Relaxed surfaces of TaTe2 (P63/mmc)

Miller indices refer to the conventional cell with roughly a = 3.7 Å, c = 13.7 Å. A slab's termination, or an adsorbate's site, needn't be the most stable one. Unless it was free, the lattice is the bulk crystal's, which may come from another functional.

A (0001) slab (8 Ta and 16 Te atoms), relaxed in r2SCAN+rVV10:
24
Lattice="3.6994 0 0 0 12.7565 0 0 0 25.5631" pbc="T T F"
Te 0 2.124 7.449
Te 0 8.503 7.449
Te 1.85 5.315 7.466
Te 1.85 11.693 7.466
Ta 0 0.008 9.283
Ta 1.85 3.176 9.283
Ta 0 6.386 9.283
Ta 1.85 9.555 9.283
Te 0 2.126 11.1
Te 1.85 5.316 11.083
Te 0 8.504 11.1
Te 1.85 11.694 11.083
Te 1.85 1.081 14.48
Te 0 4.271 14.463
Te 1.85 7.459 14.48
Te 0 10.649 14.463
Ta 0 0.011 16.28
Ta 1.85 3.22 16.281
Ta 0 6.389 16.28
Ta 1.85 9.599 16.281
Te 1.85 1.082 18.097
Te 0 4.272 18.114
Te 1.85 7.46 18.097
Te 0 10.651 18.114

A (10-12) slab (8 Ta and 16 Te atoms, net moment 1.6 μB), relaxed in r2SCAN+rVV10 with the first 8 atoms held:
24
Lattice="3.6994 0 0 0 15.4082 0 0 0 26.5077" pbc="T T F"
Te 0 4.606 11.536
Te 0 8.557 12.087
Te 0 1.284 13.044
Ta 1.85 3.379 13.248
Ta 0 11.092 13.26
Te 1.85 13.179 13.491
Te 1.85 5.905 14.45
Te 1.85 9.891 14.983
Te 1.85 9.823 7.899
Te 1.85 6.287 8.442
Te 1.85 3.164 8.631
Ta 0 8.237 9.249
Te 1.85 0.264 9.625
Ta 0 2.129 10.464
Te 0 12.155 10.619
Ta 1.85 10.088 10.679
Te 1.85 2.325 15.904
Ta 0 4.388 15.888
Ta 1.85 12.36 16.074
Te 0 14.229 16.904
Ta 1.85 6.272 17.266
Te 0 11.319 17.903
Te 0 8.218 18.092
Te 0 4.7 18.639

A (10-10) slab (24 Ta and 48 Te atoms, net moment 1.6 μB), relaxed in r2SCAN+rVV10:
72
Lattice="3.6994 0 0 0 28.0689 0 0 0 34.0424" pbc="T T F"
Te 1.85 6.726 8.176
Te 1.85 20.76 8.177
Te 1.85 2.962 8.362
Te 1.85 16.996 8.362
Ta 0 4.899 9.115
Te 0 9.837 9.132
Ta 0 18.933 9.115
Te 0 23.872 9.132
Te 0 12.643 9.602
Te 0 26.678 9.602
Ta 1.85 10.986 10.885
Ta 1.85 25.02 10.886
Ta 1.85 3.632 11.108
Ta 1.85 17.666 11.109
Te 0 1.638 11.701
Te 0 15.673 11.701
Te 0 5.621 11.804
Te 0 19.656 11.805
Te 1.85 8.869 12.572
Te 1.85 22.903 12.573
Te 1.85 12.676 12.969
Te 1.85 26.71 12.97
Ta 0 3.548 13.739
Ta 0 10.678 13.71
Ta 0 17.582 13.739
Ta 0 24.713 13.71
Te 1.85 1.825 14.961
Te 1.85 5.268 15.022
Te 1.85 15.859 14.961
Te 1.85 19.302 15.022
Te 0 8.71 15.747
Te 0 22.744 15.747
Te 0 12.366 15.968
Te 0 26.401 15.968
Ta 1.85 10.486 16.815
Ta 1.85 24.521 16.815
Ta 1.85 3.506 17.227
Ta 1.85 17.54 17.227
Te 0 1.626 18.074
Te 0 15.66 18.074
Te 0 5.283 18.295
Te 0 19.317 18.295
Te 1.85 8.725 19.02
Te 1.85 22.759 19.02
Te 1.85 12.168 19.082
Te 1.85 26.202 19.082
Ta 0 3.314 20.332
Ta 0 10.444 20.304
Ta 0 17.349 20.332
Ta 0 24.479 20.304
Te 1.85 1.317 21.073
Te 1.85 15.351 21.073
Te 1.85 5.124 21.47
Te 1.85 19.158 21.47
Te 0 8.371 22.238
Te 0 22.405 22.238
Te 0 12.354 22.342
Te 0 26.388 22.341
Ta 1.85 10.361 22.934
Ta 1.85 24.395 22.934
Ta 1.85 3.007 23.157
Ta 1.85 17.041 23.157
Te 0 1.349 24.44
Te 0 15.384 24.44
Te 0 4.155 24.911
Ta 0 9.093 24.927
Te 0 18.19 24.911
Ta 0 23.128 24.927
Te 1.85 11.031 25.681
Te 1.85 25.066 25.681
Te 1.85 7.266 25.866
Te 1.85 21.301 25.866

A (10-10) slab (24 Ta and 48 Te atoms), relaxed in r2SCAN+rVV10:
72
Lattice="3.6994 0 0 0 28.0689 0 0 0 34.0424" pbc="T T F"
Te 1.85 6.595 8.083
Te 1.85 20.629 8.083
Te 1.85 2.825 8.317
Te 1.85 16.859 8.317
Ta 0 4.776 9.04
Ta 0 18.81 9.04
Te 0 9.665 9.199
Te 0 23.7 9.199
Te 0 12.471 9.614
Te 0 26.505 9.614
Ta 1.85 10.844 10.937
Ta 1.85 24.879 10.937
Ta 1.85 3.533 11.049
Ta 1.85 17.567 11.049
Te 0 1.556 11.687
Te 0 5.538 11.715
Te 0 15.59 11.687
Te 0 19.572 11.715
Te 1.85 8.763 12.666
Te 1.85 22.798 12.666
Te 1.85 12.584 12.979
Te 1.85 26.619 12.979
Ta 0 3.506 13.69
Ta 0 17.54 13.69
Ta 0 10.6 13.761
Ta 0 24.634 13.761
Te 1.85 1.8 14.938
Te 1.85 5.247 14.943
Te 1.85 15.834 14.938
Te 1.85 19.281 14.943
Te 0 8.672 15.833
Te 0 22.706 15.833
Te 0 12.335 15.987
Te 0 26.369 15.987
Ta 1.85 10.469 16.865
Ta 1.85 24.503 16.865
Ta 1.85 3.524 17.178
Ta 1.85 17.558 17.178
Te 0 1.658 18.055
Te 0 15.692 18.055
Te 0 5.321 18.21
Te 0 19.355 18.21
Te 1.85 8.745 19.099
Te 1.85 12.193 19.104
Te 1.85 22.78 19.099
Te 1.85 26.227 19.104
Ta 0 3.393 20.282
Ta 0 17.427 20.282
Ta 0 10.487 20.353
Ta 0 24.521 20.353
Te 1.85 1.408 21.063
Te 1.85 15.443 21.063
Te 1.85 5.229 21.377
Te 1.85 19.263 21.376
Te 0 8.455 22.328
Te 0 22.489 22.327
Te 0 12.437 22.355
Te 0 26.471 22.355
Ta 1.85 10.46 22.994
Ta 1.85 24.494 22.993
Ta 1.85 3.148 23.106
Ta 1.85 17.182 23.105
Te 0 1.522 24.428
Te 0 15.556 24.428
Te 0 4.327 24.844
Te 0 18.362 24.843
Ta 0 9.216 25.003
Ta 0 23.251 25.002
Te 1.85 11.167 25.725
Te 1.85 25.202 25.725
Te 1.85 7.397 25.96
Te 1.85 21.432 25.959

A (10-13) slab (32 Ta and 64 Te atoms), relaxed in r2SCAN+rVV10 with the first 48 atoms held:
96
Lattice="14.7469 0 0 -1.7893 16.9986 0 0 0 27.0914" pbc="T T F"
Ta 1.858 6.875 11.571
Ta 5.526 6.88 11.561
Ta 9.232 6.875 11.571
Ta 12.899 6.88 11.561
Te 0.009 8.97 11.704
Te 3.697 8.986 11.715
Te 7.383 8.97 11.704
Te 11.07 8.986 11.715
Te 1.813 0.176 12.141
Te 9.187 0.176 12.141
Te 5.5 0.191 12.151
Te 12.873 0.191 12.151
Te 1.839 4.169 12.298
Te 5.526 4.184 12.308
Te 9.212 4.169 12.298
Te 12.899 4.184 12.308
Te 1.852 12.373 12.734
Te 5.54 12.388 12.745
Te 9.226 12.373 12.734
Te 12.913 12.388 12.745
Ta 0.023 14.478 12.888
Ta 3.691 14.484 12.878
Ta 7.397 14.478 12.888
Ta 11.064 14.484 12.878
Ta 0.002 5.069 14.213
Ta 3.67 5.075 14.203
Ta 7.376 5.069 14.213
Ta 11.043 5.075 14.203
Te 5.527 7.164 14.346
Te 12.9 7.164 14.346
Te 1.841 7.18 14.357
Te 9.214 7.18 14.357
Te 1.854 15.384 14.793
Te 5.541 15.369 14.783
Te 9.228 15.384 14.793
Te 12.915 15.369 14.783
Te -0.017 2.363 14.94
Te 7.356 2.363 14.94
Te 3.669 2.378 14.95
Te 11.043 2.378 14.95
Te -0.004 10.567 15.376
Te 3.684 10.583 15.387
Te 7.37 10.567 15.376
Te 11.057 10.583 15.387
Ta 1.835 12.678 15.521
Ta 5.541 12.673 15.53
Ta 9.208 12.678 15.521
Ta 12.914 12.673 15.53
Te 5.555 16.525 7.78
Te 12.929 16.525 7.78
Te 1.866 16.75 7.858
Te 9.24 16.75 7.858
Te 3.663 2.92 8.785
Te 11.037 2.92 8.785
Te -0.027 3.112 9.324
Te 7.346 3.112 9.324
Ta 1.664 0.976 9.421
Ta 5.652 0.975 9.42
Ta 9.037 0.976 9.421
Ta 13.026 0.975 9.42
Te 0.009 7.136 9.51
Te 7.383 7.136 9.51
Te 3.689 5.944 9.606
Te 11.062 5.944 9.606
Te 0.02 13.856 10.103
Te 3.707 13.852 10.091
Te 7.393 13.856 10.103
Te 11.081 13.852 10.091
Ta 1.874 15.863 10.48
Ta 5.545 15.909 10.49
Ta 9.247 15.863 10.48
Ta 12.918 15.909 10.49
Ta 5.522 3.644 16.601
Ta 12.895 3.644 16.601
Ta 1.82 3.689 16.611
Ta 9.193 3.689 16.611
Te -0.014 5.701 17
Te 3.674 5.697 16.989
Te 7.36 5.701 17
Te 11.047 5.697 16.989
Te 0.005 13.609 17.485
Te 7.378 13.609 17.485
Te 3.684 12.417 17.581
Te 11.058 12.417 17.581
Ta 3.819 1.578 17.67
Ta 7.204 1.579 17.671
Ta 11.192 1.578 17.67
Ta 14.577 1.579 17.671
Te 3.72 16.441 17.768
Te 11.094 16.441 17.768
Te 0.03 16.633 18.307
Te 7.403 16.633 18.307
Te 1.827 2.803 19.233
Te 9.201 2.803 19.233
Te 5.511 3.027 19.312
Te 12.885 3.027 19.312

A (10-15) slab (40 Ta and 80 Te atoms), relaxed in r2SCAN+rVV10 with the first 72 atoms held:
120
Lattice="14.7469 0 0 1.9228 21.2763 0 0 0 29.9587" pbc="T T F"
Te 1.879 14.385 11.687
Te 5.564 14.372 11.672
Te 9.252 14.385 11.687
Te 12.938 14.372 11.672
Ta 3.735 16.374 12.344
Ta 7.403 16.381 12.336
Ta 11.109 16.374 12.344
Ta 14.777 16.381 12.336
Te 3.736 19.171 12.29
Te 7.423 19.183 12.303
Te 11.109 19.171 12.29
Te 14.796 19.183 12.303
Te 1.839 1.723 13.434
Te 5.526 1.735 13.447
Te 9.212 1.723 13.434
Te 12.899 1.735 13.447
Ta 1.858 4.525 13.401
Ta 5.526 4.533 13.393
Ta 9.232 4.525 13.401
Ta 12.899 4.533 13.393
Te 3.708 11.967 13.783
Te 7.396 11.979 13.797
Te 11.082 11.967 13.783
Te 14.769 11.979 13.797
Te 3.697 6.534 14.065
Te 7.383 6.522 14.05
Te 11.07 6.534 14.065
Te 14.756 6.522 14.05
Ta 5.547 13.976 14.447
Ta 12.921 13.976 14.447
Te 1.88 16.766 14.401
Te 5.567 16.778 14.414
Te 9.253 16.766 14.401
Te 12.94 16.778 14.414
Ta 1.879 13.968 14.455
Ta 9.253 13.968 14.455
Ta 3.67 2.128 15.504
Ta 7.376 2.12 15.512
Ta 11.043 2.128 15.504
Ta 14.749 2.12 15.512
Te 1.906 20.595 15.544
Te 9.279 20.595 15.544
Te 5.592 20.606 15.558
Te 12.966 20.606 15.558
Te 1.852 9.562 15.893
Te 5.54 9.574 15.908
Te 9.226 9.562 15.893
Te 12.913 9.574 15.908
Te 1.841 4.129 16.176
Te 5.527 4.116 16.161
Te 9.214 4.129 16.176
Te 12.9 4.116 16.161
Te 3.711 14.372 16.525
Te 7.397 14.361 16.512
Te 11.084 14.372 16.525
Te 14.771 14.361 16.512
Ta 3.691 11.571 16.558
Ta 7.397 11.563 16.566
Ta 11.064 11.571 16.558
Ta 14.77 11.563 16.566
Ta 3.737 20.999 17.615
Ta 7.442 20.991 17.623
Ta 11.11 20.999 17.615
Ta 14.816 20.991 17.623
Te 3.736 18.201 17.669
Te 7.423 18.189 17.655
Te 11.11 18.201 17.669
Te 14.796 18.189 17.655
Te 3.671 1.711 18.272
Te 7.358 1.724 18.287
Te 11.044 1.711 18.272
Te 14.732 1.724 18.287
Te 1.887 19.676 7.917
Te 9.26 19.676 7.917
Te 5.576 19.871 8.073
Te 12.95 19.871 8.073
Te 3.726 16.483 9.483
Te 7.426 16.476 9.478
Te 11.099 16.483 9.483
Te 14.799 16.476 9.478
Te 3.659 1.415 9.748
Te 11.033 1.415 9.748
Ta 3.568 20.654 9.881
Ta 7.581 20.655 9.887
Ta 10.942 20.654 9.881
Ta 14.954 20.655 9.887
Te 7.343 1.484 10.302
Te 14.717 1.484 10.302
Ta 5.584 18.314 10.339
Ta 12.957 18.314 10.339
Ta 1.886 18.378 10.37
Ta 9.259 18.378 10.37
Te 3.687 4.1 11.263
Te 11.061 4.1 11.263
Te 7.382 5.352 11.487
Te 14.755 5.352 11.487
Te 5.541 10.744 18.472
Te 12.914 10.744 18.472
Te 1.862 11.996 18.696
Te 9.235 11.996 18.696
Ta 5.586 18.994 19.588
Ta 12.96 18.994 19.588
Ta 1.888 19.058 19.62
Ta 9.262 19.058 19.62
Te 5.579 14.612 19.656
Te 12.953 14.612 19.656
Ta 3.904 16.718 20.078
Ta 7.265 16.717 20.071
Ta 11.277 16.718 20.078
Ta 14.638 16.717 20.071
Te 1.89 14.681 20.211
Te 9.263 14.681 20.211
Te 3.746 20.889 20.476
Te 7.42 20.896 20.48
Te 11.12 20.889 20.476
Te 14.793 20.896 20.48
Te 1.896 17.502 21.885
Te 9.269 17.502 21.885
Te 5.586 17.697 22.041
Te 12.959 17.697 22.041

A (1 0 -1 10) slab (16 Ta and 32 Te atoms), relaxed in r2SCAN+rVV10 with the first 26 atoms held:
48
Lattice="3.6994 0 0 0 34.8258 0 0 0 28.9461" pbc="T T F"
Te 1.85 27.525 11.749
Te 1.85 1.861 12.057
Ta 0 7.443 12.542
Te 1.85 20.234 12.483
Ta 1.85 24.841 12.539
Te 0 12.078 12.591
Te 0 30.451 13.016
Te 0 4.772 13.36
Ta 1.85 10.382 13.837
Te 0 23.145 13.785
Ta 0 27.78 13.834
Te 1.85 14.989 13.892
Te 1.85 33.362 14.319
Te 1.85 7.698 14.627
Ta 0 13.28 15.112
Te 1.85 26.071 15.054
Ta 1.85 30.679 15.11
Te 0 17.915 15.161
Te 0 1.462 15.586
Te 0 10.61 15.93
Ta 1.85 16.219 16.407
Te 0 28.983 16.355
Ta 0 33.617 16.404
Te 1.85 20.827 16.463
Te 1.85 4.374 16.889
Te 1.85 13.535 17.197
Te 0 0.504 7.806
Te 1.85 3.813 8.534
Te 1.85 21.162 9.461
Ta 1.85 0.041 9.832
Ta 0 2.343 10.025
Te 0 6.382 10.032
Te 0 24.595 10.406
Te 0 32.985 10.557
Ta 1.85 4.587 11.221
Te 1.85 9.186 11.33
Ta 0 21.987 11.319
Ta 0 19.074 17.627
Te 1.85 31.874 17.616
Ta 1.85 1.647 17.725
Te 0 8.075 18.389
Te 0 16.465 18.54
Ta 0 3.891 18.921
Te 0 34.678 18.914
Ta 1.85 6.193 19.114
Te 1.85 19.899 19.485
Te 1.85 2.421 20.412
Te 0 5.73 21.141

A (10-16) slab (16 Ta and 32 Te atoms), relaxed in r2SCAN+rVV10:
48
Lattice="3.6994 0 0 0 23.7149 0 0 0 29.7889" pbc="T T F"
Te 0.185 18.203 7.265
Te 0.073 21.905 7.512
Te 1.677 6.892 7.64
Te 0.101 11.096 7.95
Ta 1.837 19.964 8.403
Ta 3.495 8.57 8.624
Te 1.971 0.842 9.328
Te 1.973 13.554 9.853
Ta 1.95 10.762 10.148
Ta 0.131 22.679 10.264
Te 0.067 19.846 10.518
Te 0.117 3.451 11.201
Te 0.096 8.806 11.205
Te 0.109 16.047 11.783
Ta 0.124 13.193 11.899
Ta 1.97 1.507 12.046
Te 1.971 22.442 12.322
Te 1.972 11.377 12.872
Te 1.956 6.002 13.135
Te 1.956 18.677 13.728
Ta 0.105 4.06 13.936
Ta 1.959 15.909 13.894
Te 0.118 1.292 14.139
Te 0.111 13.95 14.642
Te 0.11 8.569 15.114
Te 0.118 21.228 15.62
Ta 0.106 18.46 15.823
Ta 1.958 6.611 15.864
Te 1.956 3.843 16.032
Te 1.956 16.517 16.623
Te 1.971 11.143 16.883
Te 1.971 0.077 17.437
Ta 1.969 21.012 17.714
Ta 0.124 9.328 17.857
Te 0.109 6.474 17.975
Te 0.095 13.715 18.547
Te 0.117 19.068 18.558
Te 0.066 2.672 19.242
Ta 0.131 23.555 19.496
Ta 1.948 11.761 19.607
Te 1.972 8.969 19.904
Te 1.971 21.677 20.431
Ta 3.49 13.955 21.129
Ta 1.836 2.554 21.356
Te 0.1 11.429 21.805
Te 1.671 15.633 22.112
Te 0.072 0.612 22.248
Te 0.184 4.314 22.495
